Relaxed surfaces of La2OTe2 (Pmmn)

Miller indices refer to the conventional cell with roughly a = 4.2 Å, b = 4.4 Å, c = 15.5 Å. A slab's termination, or an adsorbate's site, needn't be the most stable one. Unless it was free, the lattice is the bulk crystal's, which may come from another functional.

A (001) slab (4 La, 2 O and 4 Te atoms), relaxed in r2SCAN:
10
Lattice="4.2251 0 0 0 4.4064 0 0 0 28.7031" pbc="T T F"
Te 1.056 1.102 7.728
La 3.169 3.305 8.865
Te 1.056 3.305 11.324
La 3.169 1.102 13.243
O 3.169 3.305 14.334
O 1.056 1.102 14.369
La 1.056 3.305 15.46
Te 3.169 1.102 17.379
La 1.056 1.102 19.838
Te 3.169 3.305 20.975

A (112) slab (16 La, 8 O and 16 Te atoms), relaxed in r2SCAN:
40
Lattice="6.1047 0 0 -0.2564 16.6429 0 0 0 26.1771" pbc="T T F"
Te -0.07 12.715 8.007
La 2.989 12.081 8.163
La 4.856 7.108 8.404
Te 1.815 9.038 8.425
O 0.136 5.635 9.106
O 3.503 5.595 9.072
Te 3.068 15.114 9.086
Te 1.619 2.118 9.155
La 0.022 15.996 9.543
La 4.899 3.862 9.968
La 1.839 5.945 10.668
La 0.211 10.719 10.807
Te 3.256 11.613 11.238
Te 4.941 7.909 11.513
O 0.324 4.392 11.733
O 3.395 4.397 11.729
Te 4.921 0.946 11.981
Te 0.174 13.847 12.046
La 3.221 14.784 12.338
La 1.9 2.784 12.621
La 4.974 4.918 13.556
La 3.396 9.56 13.839
Te 0.339 10.497 14.131
Te 1.953 6.756 14.196
O 0.445 3.31 14.444
O 3.479 3.304 14.448
Te 1.676 16.435 14.664
Te 3.361 12.732 14.94
La 0.302 13.625 15.37
La 5.035 1.757 15.509
La 1.975 3.839 16.21
La 0.491 8.349 16.634
Te 5.255 5.583 17.022
O 0.633 2.067 17.071
O 3.371 2.107 17.105
Te 3.55 9.231 17.091
La 2.018 0.594 17.773
Te 4.802 15.306 17.752
La 3.628 12.264 18.014
Te 0.583 11.629 18.17

A (012) slab (12 La, 6 O and 12 Te atoms), relaxed in r2SCAN:
30
Lattice="4.2251 0 0 0 17.8171 0 0 0 26.412" pbc="T T F"
Te 1.056 5.782 7.489
Te 1.056 10.255 8.299
O 1.056 13.901 8.839
La 3.169 7.82 8.911
La 1.056 3.316 9.326
La 3.169 12.825 9.264
Te 3.169 0.855 9.969
La 1.056 15.851 9.969
O 3.169 14.938 10.564
Te 3.169 4.972 10.928
Te 1.056 8.063 11.526
Te 1.056 12.318 12.089
O 1.056 15.996 12.362
La 3.169 14.961 12.924
La 3.169 9.954 13.001
La 1.056 5.302 13.411
La 1.056 0.296 13.488
O 3.169 17.078 14.05
Te 3.169 2.939 14.323
Te 3.169 7.194 14.886
Te 1.056 10.285 15.484
O 1.056 0.318 15.848
Te 1.056 14.401 16.443
La 3.169 17.223 16.443
La 1.056 2.431 17.148
La 3.169 11.941 17.086
La 1.056 7.436 17.502
O 3.169 1.356 17.573
Te 3.169 5.002 18.113
Te 3.169 9.475 18.923

A (110) slab (16 La, 8 O and 16 Te atoms), relaxed in r2SCAN:
40
Lattice="6.1047 0 0 0 15.4849 0 0 0 27.8387" pbc="T T F"
Te 1.503 10.759 7.857
La 4.774 9.055 8.363
Te 0.048 1.299 8.979
Te 3.218 14.191 9.151
La 0.182 13.276 9.25
La 3.095 1.886 9.377
O 3.428 7.843 9.57
O 0.049 7.868 9.561
Te 1.868 4.568 10.724
La 1.767 8.804 10.84
La 4.843 6.6 10.998
Te 4.856 10.896 10.992
La 0.304 2.227 12.323
La 3.322 13.323 12.319
Te 3.357 1.187 12.393
Te 0.287 14.308 12.352
O 0.321 7.689 12.451
O 3.386 7.733 12.458
Te 4.993 4.623 13.927
La 1.912 6.607 13.914
La 4.962 8.878 13.925
Te 1.881 10.862 13.912
O 0.449 7.796 15.388
O 3.488 7.751 15.381
Te 3.517 14.298 15.445
Te 0.482 1.177 15.487
La 3.552 2.162 15.519
La 0.466 13.258 15.516
Te 2.018 4.589 16.846
La 2.031 8.885 16.84
La 5.107 6.681 16.998
Te 5.006 10.917 17.115
O 0.72 7.617 18.277
O 3.446 7.642 18.268
La 3.779 13.599 18.462
La 0.587 2.209 18.589
Te 3.656 1.294 18.688
Te 0.721 14.186 18.86
La 2.1 6.43 19.475
Te 5.371 4.726 19.982

A (011) slab (12 La, 6 O and 12 Te atoms), relaxed in r2SCAN:
30
Lattice="4.2251 0 0 0 16.0997 0 0 0 26.8983" pbc="T T F"
Te 1.056 2.712 7.403
La 1.056 10.768 8.221
Te 3.169 13.508 8.338
O 3.169 9.961 8.523
La 1.056 15.953 8.552
Te 1.056 6.792 9.122
La 3.169 4.273 9.296
O 1.056 10.342 10.427
Te 3.169 0.976 10.59
La 3.169 9.027 10.651
Te 1.056 3.883 11.901
La 1.056 11.913 12.203
O 3.169 10.817 12.431
La 1.056 0.703 13.069
Te 1.056 7.826 13.372
Te 3.169 14.303 13.526
La 3.169 5.328 13.829
O 1.056 11.313 14.467
La 3.169 10.217 14.696
Te 3.169 2.147 14.997
La 1.056 13.103 16.247
Te 1.056 5.055 16.308
O 3.169 11.788 16.472
La 1.056 1.757 17.602
Te 3.169 15.338 17.777
La 3.169 6.177 18.346
O 1.056 12.169 18.375
Te 1.056 8.621 18.56
La 3.169 11.362 18.677
Te 3.169 3.318 19.495

A (103) slab (16 La, 8 O and 16 Te atoms), relaxed in r2SCAN:
40
Lattice="4.4064 0 0 0 20.0111 0 0 0 28.617" pbc="T T F"
Te 1.102 10.567 7.676
La 3.305 8.547 8.813
O 3.305 1.172 8.878
Te 3.305 5.033 8.933
La 1.102 2.08 9.449
La 3.305 19.064 9.691
Te 1.102 16.171 9.816
La 1.102 12.998 9.901
O 1.102 19.887 10.295
Te 3.305 11.044 10.976
Te 1.102 7.839 11.078
La 3.305 5.62 11.98
O 3.305 18.64 11.971
Te 3.305 2.282 12.17
La 1.102 19.492 12.689
La 3.305 16.397 12.769
Te 1.102 13.606 13.12
La 1.102 10.35 13.303
O 1.102 17.286 13.506
Te 1.102 5.005 14.312
Te 3.305 8.255 14.305
O 3.305 15.985 15.111
La 3.305 2.91 15.314
Te 3.305 19.665 15.497
La 1.102 16.874 15.848
La 3.305 13.779 15.928
Te 1.102 10.978 16.447
La 1.102 7.641 16.637
O 1.102 14.631 16.646
Te 3.305 5.421 17.539
Te 1.102 2.217 17.641
O 3.305 13.385 18.322
La 3.305 0.263 18.716
Te 3.305 17.1 18.801
La 1.102 14.207 18.927
La 3.305 11.18 19.168
Te 1.102 8.228 19.684
O 1.102 12.089 19.739
La 1.102 4.713 19.804
Te 3.305 2.693 20.941

A (203) slab (48 La, 24 O and 48 Te atoms), relaxed in r2SCAN with the first 48 atoms held:
120
Lattice="8.8129 0 0 0 33.4633 0 0 0 28.8009" pbc="T T F"
La 1.102 5.391 12.144
La 5.508 5.391 12.144
Te 1.102 11.21 12.243
Te 5.508 11.21 12.243
Te 1.102 17.493 12.532
Te 5.508 17.493 12.532
Te 3.305 23.9 12.871
Te 7.711 23.9 12.871
Te 3.305 30.183 13.16
Te 7.711 30.183 13.16
La 3.305 2.538 13.259
La 7.711 2.538 13.259
La 1.102 14.41 13.553
La 5.508 14.41 13.553
O 1.102 3.55 13.673
O 5.508 3.55 13.673
O 3.305 20.311 13.685
O 7.711 20.311 13.685
La 3.305 9.451 13.806
La 7.711 9.451 13.806
La 1.102 21.323 14.099
La 5.508 21.323 14.099
Te 1.102 27.141 14.198
Te 5.508 27.141 14.198
Te 1.102 33.425 14.487
Te 5.508 33.425 14.487
Te 3.305 6.368 14.827
Te 7.711 6.368 14.827
Te 3.305 12.651 15.116
Te 7.711 12.651 15.116
La 3.305 18.47 15.214
La 7.711 18.47 15.214
La 1.102 30.341 15.508
La 5.508 30.341 15.508
O 3.305 2.779 15.64
O 7.711 2.779 15.64
O 1.102 19.481 15.628
O 5.508 19.481 15.628
La 3.305 25.383 15.761
La 7.711 25.383 15.761
La 1.102 3.791 16.055
La 5.508 3.791 16.055
Te 1.102 9.61 16.153
Te 5.508 9.61 16.153
Te 1.102 15.893 16.442
Te 5.508 15.893 16.442
Te 3.305 22.299 16.782
Te 7.711 22.299 16.782
O 3.304 5.614 8.022
O 7.711 5.614 8.022
Te 1.102 12.807 8.049
Te 5.508 12.807 8.049
La 1.102 6.533 8.413
La 5.508 6.533 8.413
Te 3.305 17.943 8.592
Te 7.711 17.943 8.592
La 1.102 15.923 9.438
La 5.508 15.923 9.438
La 3.304 3.777 9.499
La 7.711 3.777 9.499
O 1.101 4.822 9.77
O 5.508 4.822 9.77
La 3.305 11.519 9.856
La 7.711 11.519 9.856
O 3.305 21.892 10.064
O 7.711 21.892 10.064
Te 1.102 28.81 10.106
Te 5.508 28.81 10.106
Te 1.101 1.305 10.435
Te 5.507 1.305 10.435
La 1.101 22.659 10.441
La 5.508 22.659 10.441
Te 3.305 8.018 10.559
Te 7.711 8.018 10.559
Te 3.305 14.379 11.234
Te 7.711 14.379 11.234
La 3.305 19.849 11.336
La 7.711 19.849 11.336
La 1.102 31.805 11.632
La 5.508 31.805 11.632
O 3.304 4.354 11.693
O 7.711 4.354 11.693
O 1.102 20.893 11.699
O 5.508 20.893 11.699
La 3.305 27.308 11.848
La 7.711 27.308 11.848
Te 3.304 28.539 16.99
Te 7.711 28.539 16.99
La 3.305 0.941 17.125
La 7.711 0.941 17.125
O 1.101 1.902 17.326
O 5.508 1.902 17.326
La 1.102 12.473 17.497
La 5.508 12.473 17.497
O 3.305 18.897 17.603
O 7.711 18.897 17.603
La 3.305 8.002 17.931
La 7.711 8.002 17.931
La 1.101 19.966 17.989
La 5.507 19.966 17.989
Te 1.1 25.533 18.045
Te 5.507 25.533 18.045
Te 1.101 31.775 18.264
Te 5.507 31.775 18.264
Te 1.102 5.965 18.669
Te 5.508 5.965 18.669
La 3.307 17.147 18.888
La 7.714 17.147 18.888
O 1.099 17.916 19.247
O 5.506 17.916 19.247
Te 3.305 11.18 19.292
Te 7.711 11.18 19.292
La 1.101 28.533 19.408
La 5.507 28.533 19.408
La 3.302 24.006 19.87
La 7.709 24.006 19.87
Te 1.097 21.942 20.652
Te 5.504 21.942 20.652
Te 3.304 27.088 21.126
Te 7.71 27.088 21.126
